Relaxed structures from a DFT study of these cases:
- an O vacancy near the interface of amorphous Al2O3 on amorphous In3GaZn2O8
- an O vacancy with 2 N in place of 2 O beside it near the interface of amorphous Al2O3 on amorphous In3GaZn2O8

They can include metastable forms and reference structures, such as a clean host or a free molecule. Learned potentials proposed many of the starting structures, and made any amorphous part.

A periodic cell (Al52Ga10In30O157Zn20, charge +1, net moment 1 μB), relaxed in r2SCAN:
269
Lattice="11 0 0 0 11 0 0 0 26.1985" pbc="T T T"
O 7.538 9.477 0.249
O 0.332 10.067 0.21
In 8.233 3.522 0.411
In 2.556 3.753 0.645
O 5.536 7.161 0.609
Zn 6.931 0.238 0.814
Zn 3.594 0.344 0.777
O 9.223 5.188 1.012
Ga 5.73 5.277 1.046
In 3.466 7.461 1.101
In 9.392 9.108 1.087
O 5.98 3.199 1.154
O 1.316 7.731 1.158
O 3.854 5.223 1.418
In 0.09 6.03 1.43
Zn 0.049 2.436 1.627
O 9.182 2.246 1.719
O 3.273 9.677 1.738
O 3.296 2.045 1.913
Zn 1.338 9.714 1.958
O 1.037 3.994 2.277
O 5.85 0.121 2.436
O 9.448 7.497 2.422
O 0.866 0.801 2.556
O 8.856 10.525 2.577
Zn 8.456 5.738 2.716
In 5.335 2.131 2.799
O 6.523 5.643 2.759
O 3.94 7.27 3.166
Zn 4.129 5.198 3.415
Ga 10.333 0.107 3.499
Ga 2.339 1.548 3.467
Zn 8.876 2.743 3.541
O 0.573 6.526 3.635
O 0.248 9.45 3.637
In 4.29 9.465 3.568
O 7.168 1.979 3.944
O 9.444 4.521 4.021
Ga 10.196 7.75 4.134
In 7.269 10.707 4.147
O 4.712 3.536 4.212
O 6.16 8.93 4.202
O 3.543 0.376 4.276
In 0.651 4.45 4.328
Zn 2.321 7.136 4.296
O 10.056 1.511 4.609
In 6.413 6.899 4.577
O 2.662 5.303 4.829
O 1.776 2.588 4.883
O 8.54 7.142 5.029
O 2.97 8.721 5.236
Zn 1.199 9.493 5.369
In 6.33 2.886 5.632
O 8.836 10.168 5.585
O 6.847 5.005 5.692
O 10.848 8.121 5.918
Zn 4.307 0.509 6.043
O 6.335 0.491 5.979
In 8.959 5.026 6.059
In 3.171 3.89 6.168
O 0.108 4.845 6.332
O 5.201 6.982 6.313
In 9.173 1.052 6.468
Zn 1.201 1.582 6.505
O 4.53 2.382 6.614
O 8.166 2.968 6.742
In 8.863 8.428 6.859
O 1.251 10.655 6.856
Zn 0.396 6.584 7.066
In 3.896 8.285 7.15
Zn 5.873 5.499 7.331
O 10.659 1.873 7.574
O 4.289 10.337 7.639
O 2.137 2.857 7.716
O 9.371 6.461 7.662
O 1.794 7.78 7.887
In 6.425 10.776 8
O 4.186 4.736 8.083
O 7.188 8.774 8.07
Ga 0.943 9.492 8.213
O 8.352 0.569 8.367
In 4.011 2.57 8.693
In 7.791 2.784 8.836
O 10.189 9.202 8.828
O 5.953 1.728 8.896
O 6.852 4.827 8.925
In 0.412 3.049 9.053
Zn 8.644 5.629 9.244
O 4.366 8.086 9.293
O 9.483 3.878 9.666
Zn 2.306 7.516 9.817
O 1.801 9.706 9.849
In 3.931 10.167 9.88
In 6.571 8.234 10.007
In 9.285 0.061 10.127
O 3.211 1.148 10.05
In 4.863 5.198 10.057
O 6.047 10.291 10.232
O 1.841 3.716 10.402
O 8.524 7.212 10.433
Ga 10.183 8.061 10.357
O 10.8 1.422 10.463
O 0.564 6.922 10.634
Zn 1.429 0.448 10.691
O 4.669 3.245 10.704
Zn 6.003 1.644 10.912
O 7.983 1.68 10.854
O 3.23 6.304 11.052
O 6.03 6.492 11.185
Ga 3.025 2.662 11.518
O 9.847 9.521 11.544
In 9.362 2.939 11.731
In 1.495 5.294 11.827
O 3.734 9.58 12.016
Zn 7.88 6.341 12.115
In 4.479 7.508 12.281
O 2.044 1.267 12.358
O 10.854 4.093 12.454
O 7.96 4.47 12.569
O 6.263 8.626 12.588
O 5.318 1.298 12.697
O 3.013 4.022 12.794
Zn 5.525 10.405 12.755
Ga 9.908 8.921 13.306
O 9.947 1.512 13.388
O 8.683 7.505 13.521
In 2.443 9.509 13.632
Ga 0.788 1.427 13.652
O 0.627 8.358 13.695
O 3.391 7.577 13.986
O 1.103 5.625 14.066
Ga 5.699 2.215 14.227
Al 0.05 4.255 14.176
Al 7.929 4.257 14.289
Zn 3.643 4.21 14.482
In 7.099 8.507 14.512
O 7.499 2.578 14.597
O 1.248 10.927 14.604
O 6.349 10.44 14.653
O 0.984 2.886 14.753
O 9.355 9.89 14.826
Al 0.825 7.089 14.923
O 9.529 4.639 15.01
In 9.031 1.085 15.221
O 7.22 5.587 15.288
O 3.069 9.403 15.71
O 4.032 5.704 15.803
O 10.293 7.253 15.829
Al 3.644 7.639 15.819
O 5.617 7.639 15.889
O 5.185 1.548 15.954
Al 8.889 6.156 15.995
O 1.953 6.916 16.243
Al 6.106 0.045 16.265
O 2.981 3.513 16.322
Al 9.794 8.923 16.288
Al 1.81 10.512 16.286
Al 5.728 5.809 16.352
Al 1.179 2.629 16.541
O 10.332 2.102 16.644
O 8.129 8.178 16.563
Al 2.333 5.207 16.701
O 7.795 0.36 16.791
O 2.022 1.132 16.899
O 0.273 9.715 16.949
Al 4.497 2.83 17.011
O 0.626 4.331 17.027
O 5.701 4.14 17.176
Al 9.752 3.611 17.402
O 5.506 9.798 17.353
O 8.837 5.173 17.481
Al 6.525 8.213 17.456
O 8.01 2.876 17.82
O 3.873 7.731 17.846
O 6.563 6.366 17.935
Al 7.228 4.447 18.092
O 2.587 10.24 18.216
Al 4.092 9.391 18.329
Al 7.878 1.222 18.351
O 2.537 5.306 18.448
O 4.156 2.02 18.5
Al 2.49 1.112 18.749
Al 0.824 9.617 18.687
O 1.387 2.589 18.786
Al 2.707 6.97 18.943
Al 1.094 4.387 19.103
O 6.425 0.598 19.151
O 10.154 3.504 19.183
O 1.312 7.993 19.156
O 6.817 8.534 19.203
O 10.138 9.101 19.282
O 9.304 0.884 19.352
O 0.006 5.757 19.441
O 0.782 0.23 19.545
Al 10.848 1.867 19.546
Al 7.18 6.801 19.681
O 7.468 4.753 19.849
Al 10.639 7.443 19.91
Al 5.036 1.54 20.002
Al 9.401 5.047 19.971
O 8.892 6.817 20.023
O 4.513 9.365 20.122
Al 6.35 9.987 20.279
Al 9.45 10.36 20.268
O 3.299 0.88 20.44
O 3.403 6.795 20.551
O 1.81 4.324 20.9
O 5.896 6.398 20.854
O 5.89 2.839 20.971
O 7.938 10.223 21.06
O 0.41 1.923 21.272
Al 6.097 4.644 21.321
Al 4.8 7.772 21.299
O 5.537 0.366 21.387
Al 0.936 0.209 21.471
O 2.03 9.816 21.53
Al 3.757 10.462 21.5
O 9.806 4.646 21.642
Al 2.913 5.512 21.648
O 0.113 7.436 21.625
O 10.383 10.432 21.737
O 6.149 8.789 21.944
Al 1.34 3.111 22.098
O 4.331 4.582 22.2
Al 6.482 1.679 22.314
Al 1.66 8.168 22.39
Al 0.078 5.771 22.54
O 3.601 8.311 22.574
O 8.142 2.295 22.694
Al 7.52 9.585 22.655
O 7.147 4.864 22.823
O 1.861 6.323 22.807
O 2.732 2.429 23.01
Al 8.78 4.096 22.981
O 0.612 4.066 23.34
O 3.946 10.92 23.303
O 0.994 0.428 23.425
Al 10.415 10.012 23.434
Al 4.114 3.411 23.517
O 8.942 8.912 23.473
O 6.989 0.09 23.561
O 5.554 2.391 23.689
O 9.784 5.896 23.781
Al 2.622 0.875 23.886
O 0.705 8.814 23.861
O 4.958 6.442 24.052
Al 6.506 5.768 24.231
Al 4.1 7.913 24.208
Al 8.525 1.52 24.271
Al 9.202 7.39 24.427
Al 5.377 10.805 24.358
O 9.809 0.331 24.574
O 9.311 3.362 24.604
O 7.505 7.12 24.841
O 5.347 9.098 24.814
Al 0.039 3.86 24.974
O 3.98 3.395 25.3
O 2.775 8.047 25.343
Al 0.503 0.611 25.375
O 2.321 0.626 25.563
Al 5.659 2.59 25.595
O 6.554 4.607 25.569
Al 0.98 8.409 25.625
O 7.433 1.787 25.658
O 5.16 0.766 25.837
O 10.222 7.774 25.807
Al 6.51 8.218 25.83
O 0.429 2.338 25.864
O 0.993 4.962 25.973

A periodic cell (Al52Ga10In30O157Zn20, charge +1, net moment 1 μB), relaxed in r2SCAN:
269
Lattice="11 0 0 0 11 0 0 0 26.1985" pbc="T T T"
O 7.545 9.467 0.234
O 0.348 10.066 0.189
In 8.237 3.507 0.398
In 2.554 3.746 0.62
O 5.55 7.144 0.601
Zn 6.954 0.235 0.806
Zn 3.606 0.342 0.762
O 9.233 5.175 0.984
Ga 5.733 5.256 1.033
O 5.979 3.181 1.144
In 3.478 7.447 1.088
In 9.405 9.115 1.075
O 1.329 7.726 1.153
O 3.856 5.211 1.401
In 0.098 6.023 1.41
Zn 0.055 2.433 1.609
O 9.189 2.236 1.705
O 3.281 9.673 1.714
O 3.301 2.047 1.885
Zn 1.345 9.718 1.937
O 1.041 3.989 2.261
O 5.86 0.113 2.417
O 9.442 7.489 2.392
O 0.867 0.792 2.544
O 8.857 10.538 2.55
O 6.53 5.619 2.741
Zn 8.46 5.73 2.686
In 5.326 2.121 2.794
O 3.977 7.259 3.147
Ga 2.346 1.545 3.432
Zn 4.129 5.191 3.396
Ga 10.327 0.11 3.496
Zn 8.887 2.749 3.522
In 4.316 9.48 3.526
O 0.575 6.518 3.609
O 0.231 9.443 3.594
O 7.171 1.991 3.916
O 9.451 4.528 4.003
Ga 10.194 7.74 4.095
In 7.28 10.717 4.122
O 3.604 0.417 4.231
O 4.705 3.534 4.216
Zn 2.332 7.13 4.244
O 6.166 8.946 4.218
In 0.651 4.447 4.318
In 6.404 6.897 4.537
O 10.062 1.525 4.601
O 1.786 2.584 4.846
O 2.653 5.304 4.809
O 8.535 7.141 4.994
O 2.974 8.736 5.153
Zn 1.193 9.477 5.31
O 8.869 10.184 5.532
In 6.361 2.894 5.619
O 6.851 5.002 5.677
O 10.851 8.113 5.876
Zn 4.343 0.539 6.004
O 6.399 0.54 5.981
In 8.959 5.048 6.037
In 3.207 3.86 6.102
O 0.099 4.824 6.341
O 5.183 6.958 6.264
Zn 1.214 1.544 6.434
In 9.139 1.057 6.452
O 4.574 2.386 6.634
O 8.199 2.993 6.757
In 8.868 8.443 6.794
O 1.349 10.633 6.786
Zn 0.399 6.585 7.042
In 3.884 8.298 7.052
Zn 5.864 5.494 7.301
O 10.698 1.704 7.573
O 2.14 2.844 7.645
O 9.366 6.491 7.635
O 4.325 10.351 7.582
O 1.786 7.813 7.822
O 7.172 8.834 7.955
In 6.428 10.844 8.005
O 4.192 4.725 8.084
Ga 0.912 9.522 8.15
O 8.34 0.625 8.402
In 3.987 2.598 8.7
In 7.798 2.815 8.847
O 10.164 9.249 8.787
In 0.395 3.039 8.923
O 6.861 4.87 8.931
O 5.938 1.763 8.977
Zn 8.678 5.654 9.226
O 4.358 8.075 9.183
O 9.539 3.918 9.652
Zn 2.338 7.581 9.732
In 3.882 10.177 9.744
In 6.564 8.16 9.81
O 1.769 9.762 9.784
O 3.239 1.164 10.05
In 4.883 5.257 10.021
In 9.291 0.11 10.168
O 1.84 3.657 10.296
Ga 10.169 8.114 10.308
O 5.992 10.175 10.261
O 8.53 7.233 10.419
O 10.802 1.495 10.483
O 0.566 6.961 10.494
Zn 1.445 0.512 10.668
O 4.641 3.336 10.785
O 8.004 1.776 10.893
Zn 6.048 1.932 10.993
O 3.235 6.353 10.988
O 6.047 6.567 11.184
In 1.429 5.3 11.502
Ga 3.004 2.743 11.561
O 9.93 9.517 11.576
In 9.472 3.011 11.727
O 3.612 9.505 11.935
Zn 7.881 6.378 12.131
In 4.498 7.553 12.239
Zn 5.483 10.402 12.251
O 2.063 1.331 12.354
O 10.88 4.343 12.524
O 7.962 4.473 12.539
O 5.323 1.257 12.672
O 2.82 4.178 12.76
O 6.148 8.722 12.795
Ga 9.92 8.861 13.327
O 9.977 1.556 13.376
O 8.617 7.537 13.557
In 2.384 9.372 13.595
Ga 0.815 1.38 13.662
O 0.603 8.159 13.772
O 3.387 7.368 13.98
Zn 3.256 5.317 14.11
Al 0.127 4.224 14.247
Al 7.915 4.194 14.249
Ga 6.036 1.465 14.308
O 1.222 10.828 14.547
O 7.537 2.508 14.574
In 7.106 8.685 14.595
O 1.252 5.461 14.748
O 0.938 2.794 14.801
O 9.38 9.892 14.82
O 6.489 10.712 14.844
O 9.53 4.597 14.959
Al 0.76 7.094 15.188
In 9.124 1.081 15.268
O 7.207 5.516 15.28
O 3.089 9.376 15.617
O 3.99 5.748 15.865
O 10.168 7.251 15.946
Al 3.663 7.661 15.922
O 5.61 7.65 15.89
O 5.238 1.595 16.019
Al 8.89 6.007 15.954
Al 1.817 10.47 16.25
O 2.884 3.511 16.416
Al 5.719 5.81 16.352
O 1.96 7.066 16.442
Al 9.714 8.972 16.355
Al 6.183 0.142 16.569
Al 1.216 2.62 16.6
Al 2.219 5.189 16.637
O 8.019 8.429 16.599
O 10.336 2.059 16.726
O 7.924 0.366 16.909
O 2.016 1.079 16.875
O 0.271 9.689 16.929
Al 4.427 2.887 16.986
O 0.527 4.295 17.117
O 5.678 4.162 17.18
O 5.461 9.795 17.39
Al 9.763 3.579 17.472
O 8.823 5.132 17.478
Al 6.472 8.217 17.487
O 8.002 2.876 17.87
O 6.588 6.375 17.92
O 3.935 7.735 17.89
Al 7.208 4.441 18.096
O 2.58 10.199 18.184
Al 7.938 1.247 18.441
O 2.49 5.301 18.408
Al 4.082 9.386 18.4
O 4.153 2.006 18.473
Al 2.496 1.089 18.724
Al 0.818 9.603 18.674
O 1.383 2.554 18.775
Al 2.684 6.953 18.897
O 6.416 0.59 19.092
Al 1.079 4.376 19.085
O 10.146 3.479 19.25
O 1.309 7.995 19.181
O 6.783 8.519 19.232
O 10.123 9.091 19.258
O 9.323 0.889 19.451
O 10.993 5.747 19.456
O 0.792 0.2 19.551
Al 10.871 1.849 19.576
Al 7.177 6.791 19.687
O 7.459 4.76 19.85
Al 10.637 7.434 19.917
Al 5.033 1.541 19.972
Al 9.395 5.043 19.994
O 8.886 6.816 20.033
O 4.505 9.36 20.159
Al 6.349 9.958 20.309
Al 9.461 10.329 20.289
O 3.315 0.857 20.413
O 3.399 6.782 20.515
O 5.896 2.83 20.949
O 1.815 4.297 20.877
O 5.893 6.389 20.86
O 7.942 10.197 21.066
O 0.436 1.894 21.289
Al 6.09 4.637 21.316
Al 4.788 7.752 21.297
O 5.557 0.366 21.36
Al 0.943 0.182 21.485
O 2.048 9.805 21.543
Al 3.761 10.464 21.502
Al 2.911 5.497 21.608
O 0.103 7.43 21.634
O 9.794 4.649 21.664
O 10.398 10.392 21.749
O 6.142 8.781 21.953
Al 1.361 3.098 22.092
O 4.331 4.573 22.177
Al 6.48 1.671 22.3
Al 1.666 8.147 22.387
Al 0.081 5.758 22.547
O 3.598 8.271 22.577
O 8.145 2.267 22.675
Al 7.524 9.561 22.666
O 7.148 4.842 22.816
O 1.864 6.3 22.78
O 2.753 2.413 22.994
Al 8.765 4.049 22.968
O 0.625 4.05 23.328
O 3.963 10.911 23.294
O 1.009 0.411 23.432
Al 10.42 9.981 23.447
Al 4.122 3.411 23.505
O 8.946 8.888 23.481
O 6.995 0.073 23.556
O 5.564 2.391 23.673
O 9.828 5.879 23.822
Al 2.639 0.868 23.883
O 0.716 8.792 23.86
O 4.965 6.41 24.055
Al 6.517 5.748 24.227
Al 4.109 7.882 24.205
Al 8.524 1.494 24.26
Al 9.217 7.368 24.439
Al 5.387 10.78 24.355
O 9.813 0.315 24.564
O 9.307 3.34 24.585
O 7.516 7.099 24.836
O 5.356 9.073 24.805
Al 0.029 3.873 24.956
O 3.988 3.389 25.285
O 2.786 8.029 25.337
Al 0.514 0.613 25.357
O 2.331 0.64 25.558
O 7.438 1.77 25.648
Al 5.662 2.578 25.583
O 6.564 4.584 25.56
Al 0.994 8.399 25.623
O 5.166 0.756 25.82
O 0.428 2.343 25.844
O 10.234 7.773 25.813
Al 6.522 8.201 25.824
O 1.001 4.963 25.954

A periodic cell (Al52Ga10In30O157Zn20, charge +2), relaxed in r2SCAN:
269
Lattice="11 0 0 0 11 0 0 0 26.1985" pbc="T T T"
O 0.322 10.053 0.221
O 7.53 9.458 0.274
In 8.217 3.512 0.393
O 5.424 7.112 0.384
In 2.539 3.717 0.62
Zn 3.604 0.319 0.743
Zn 6.915 0.234 0.779
O 9.172 5.194 0.975
Ga 5.693 5.268 0.982
O 6.012 3.226 1.113
In 3.423 7.432 1.118
In 9.395 9.105 1.096
O 1.293 7.719 1.167
O 3.83 5.195 1.401
In 0.059 6.013 1.423
Zn 0.047 2.4 1.628
O 9.18 2.234 1.69
O 3.269 9.659 1.725
O 3.298 2.023 1.883
Zn 1.335 9.719 1.96
O 1.024 3.965 2.272
O 5.846 0.119 2.409
O 9.44 7.474 2.409
O 0.868 0.781 2.57
O 8.858 10.521 2.582
O 6.488 5.701 2.679
Zn 8.425 5.727 2.697
In 5.347 2.131 2.753
O 3.96 7.249 3.155
Zn 4.125 5.168 3.397
Ga 10.328 0.091 3.523
Ga 2.35 1.544 3.456
Zn 8.882 2.729 3.516
O 0.567 6.502 3.624
O 0.234 9.428 3.624
In 4.284 9.467 3.551
O 7.169 1.972 3.916
O 9.424 4.518 3.996
Ga 10.188 7.726 4.116
In 7.266 10.71 4.13
O 4.714 3.508 4.181
O 6.148 8.938 4.203
O 3.551 0.372 4.266
In 0.641 4.428 4.317
Zn 2.319 7.108 4.271
In 6.39 6.896 4.549
O 10.052 1.514 4.613
O 2.66 5.28 4.816
O 1.779 2.574 4.879
O 8.52 7.133 5.006
O 2.952 8.706 5.195
Zn 1.183 9.473 5.348
In 6.329 2.877 5.606
O 8.839 10.174 5.568
O 6.832 4.992 5.663
O 10.831 8.101 5.901
Zn 4.318 0.522 6.023
O 6.354 0.513 5.981
In 8.942 5.022 6.038
In 3.154 3.878 6.172
O 0.088 4.826 6.319
O 5.171 6.942 6.272
In 9.149 1.05 6.469
Zn 1.185 1.565 6.49
O 4.538 2.388 6.62
O 8.152 2.968 6.751
In 8.852 8.419 6.821
O 1.241 10.637 6.828
Zn 0.373 6.566 7.057
In 3.866 8.258 7.09
Zn 5.853 5.471 7.308
O 10.652 1.828 7.585
O 9.342 6.451 7.648
O 4.297 10.322 7.602
O 2.13 2.83 7.715
O 1.759 7.776 7.862
O 7.154 8.782 7.985
In 6.419 10.793 8.001
O 4.171 4.72 8.089
Ga 0.887 9.481 8.18
O 8.34 0.573 8.394
In 4.01 2.558 8.698
In 7.784 2.783 8.842
O 10.143 9.194 8.815
O 6.826 4.851 8.938
O 5.948 1.709 8.961
In 0.401 3.026 9.044
Zn 8.649 5.617 9.248
O 4.345 8.023 9.193
O 9.479 3.87 9.675
Zn 2.265 7.53 9.796
In 6.529 8.118 9.848
O 1.754 9.717 9.805
In 3.87 10.126 9.772
O 3.228 1.129 10.053
In 4.822 5.244 10.052
In 9.29 0.07 10.15
O 5.994 10.143 10.25
O 1.824 3.704 10.396
O 8.485 7.193 10.438
Ga 10.139 8.059 10.351
O 10.806 1.427 10.493
O 0.525 6.914 10.599
Zn 1.446 0.456 10.705
O 4.655 3.281 10.716
O 7.989 1.707 10.894
Zn 6.036 1.873 11.001
O 3.204 6.344 11.037
O 5.995 6.546 11.217
Ga 3.014 2.694 11.532
O 9.822 9.508 11.55
In 9.381 2.971 11.765
In 1.48 5.307 11.774
O 3.632 9.505 11.917
Zn 7.84 6.368 12.182
In 4.45 7.494 12.35
Zn 5.479 10.365 12.253
O 2.077 1.292 12.371
O 10.836 4.202 12.486
O 7.955 4.476 12.621
O 5.378 1.207 12.709
O 3.067 4.101 12.748
O 6.132 8.694 12.816
Ga 9.895 8.886 13.321
O 10.012 1.59 13.434
O 8.592 7.558 13.568
In 2.443 9.506 13.636
Ga 0.846 1.446 13.691
O 0.624 8.32 13.662
O 3.316 7.556 14.02
Al 0.042 4.261 14.216
O 1.196 5.575 14.194
Al 7.916 4.2 14.342
Ga 6.063 1.405 14.373
Zn 3.097 4.465 14.518
O 7.551 2.492 14.591
In 7.088 8.74 14.62
O 1.256 10.924 14.614
O 1.062 2.932 14.762
O 9.366 9.899 14.824
Al 0.852 7.109 14.952
O 6.517 10.719 15.015
O 9.527 4.604 15.076
In 9.155 1.094 15.296
O 7.204 5.549 15.311
O 3.1 9.432 15.706
O 3.989 5.768 15.847
O 10.286 7.291 15.792
Al 3.637 7.675 15.866
O 5.612 7.674 15.907
Al 8.844 6.246 15.986
O 5.236 1.617 16.05
Al 5.702 5.831 16.343
O 1.933 6.996 16.312
Al 9.802 8.957 16.313
Al 1.844 10.531 16.312
O 2.962 3.601 16.363
Al 1.241 2.684 16.595
O 8.124 8.188 16.576
O 10.427 2.174 16.674
Al 6.243 0.261 16.817
Al 2.329 5.311 16.827
O 8.083 0.34 16.94
O 2.061 1.163 16.894
Al 4.488 2.9 17.03
O 0.297 9.723 16.961
O 0.655 4.413 17.056
O 5.706 4.181 17.173
Al 9.836 3.759 17.33
O 5.539 9.782 17.449
O 8.894 5.315 17.5
Al 6.503 8.196 17.492
O 8.128 3.009 17.642
O 6.569 6.363 17.932
O 3.888 7.734 17.908
Al 7.274 4.519 18.021
O 2.586 10.252 18.205
Al 8.032 1.426 18.336
Al 4.091 9.399 18.372
O 4.047 2.149 18.529
O 6.35 1.004 18.639
O 2.558 5.359 18.56
Al 0.855 9.617 18.706
Al 2.491 1.143 18.761
O 1.383 2.623 18.782
Al 2.8 7.006 19.112
O 10.166 3.552 19.156
Al 1.105 4.416 19.155
O 6.801 8.465 19.24
O 1.373 8.017 19.266
O 10.163 9.111 19.28
O 0.764 0.26 19.528
O 9.276 0.973 19.482
Al 10.848 1.916 19.538
O 0.031 5.788 19.486
Al 7.193 6.759 19.691
O 7.505 4.726 19.804
Al 5.067 1.552 19.893
Al 10.646 7.461 19.948
Al 9.42 5.062 19.966
O 8.898 6.821 20.06
O 4.489 9.402 20.117
Al 9.421 10.361 20.248
O 3.347 0.833 20.425
Al 6.271 9.701 20.447
O 3.489 6.753 20.724
O 5.902 2.835 20.935
O 1.795 4.301 20.938
O 5.973 6.325 20.908
O 7.931 10.048 21.012
O 5.774 0.375 21.143
O 0.378 1.934 21.27
Al 6.169 4.582 21.281
Al 0.864 0.218 21.448
Al 3.642 10.33 21.439
O 1.915 9.801 21.488
O 9.823 4.639 21.641
Al 2.894 5.444 21.718
O 0.079 7.437 21.675
O 10.312 10.458 21.747
Al 4.888 7.448 21.796
O 6.139 8.743 22.041
Al 1.308 3.09 22.12
Al 6.543 1.653 22.218
O 4.331 4.536 22.262
Al 1.626 8.162 22.405
Al 0.062 5.766 22.552
O 3.525 8.449 22.614
O 8.171 2.302 22.676
Al 7.572 9.56 22.669
O 7.163 4.83 22.809
O 1.845 6.319 22.84
O 2.694 2.375 22.995
Al 8.809 4.105 22.994
O 4.002 10.955 23.173
O 0.968 0.401 23.4
O 0.606 4.059 23.361
Al 10.422 10.015 23.438
O 7.034 0.079 23.511
Al 4.112 3.29 23.477
O 8.966 8.897 23.509
O 5.552 2.268 23.637
O 5.057 6.716 23.577
Al 2.618 0.799 23.818
O 9.744 5.863 23.786
O 0.705 8.818 23.885
Al 6.469 5.806 24.128
Al 8.54 1.519 24.249
Al 4.072 8.056 24.238
Al 5.4 10.899 24.288
Al 9.189 7.364 24.441
O 9.816 0.331 24.59
O 9.327 3.336 24.619
O 7.466 7.131 24.804
O 5.334 9.191 24.827
Al 0.049 3.831 24.99
O 3.973 3.356 25.258
Al 0.522 0.584 25.369
O 2.759 8.005 25.359
O 2.345 0.518 25.498
O 6.422 4.631 25.456
O 7.426 1.794 25.622
Al 5.662 2.599 25.553
Al 0.959 8.393 25.638
O 5.165 0.784 25.82
O 10.21 7.746 25.819
Al 6.494 8.25 25.799
O 0.505 2.315 25.869
O 0.979 4.953 25.981
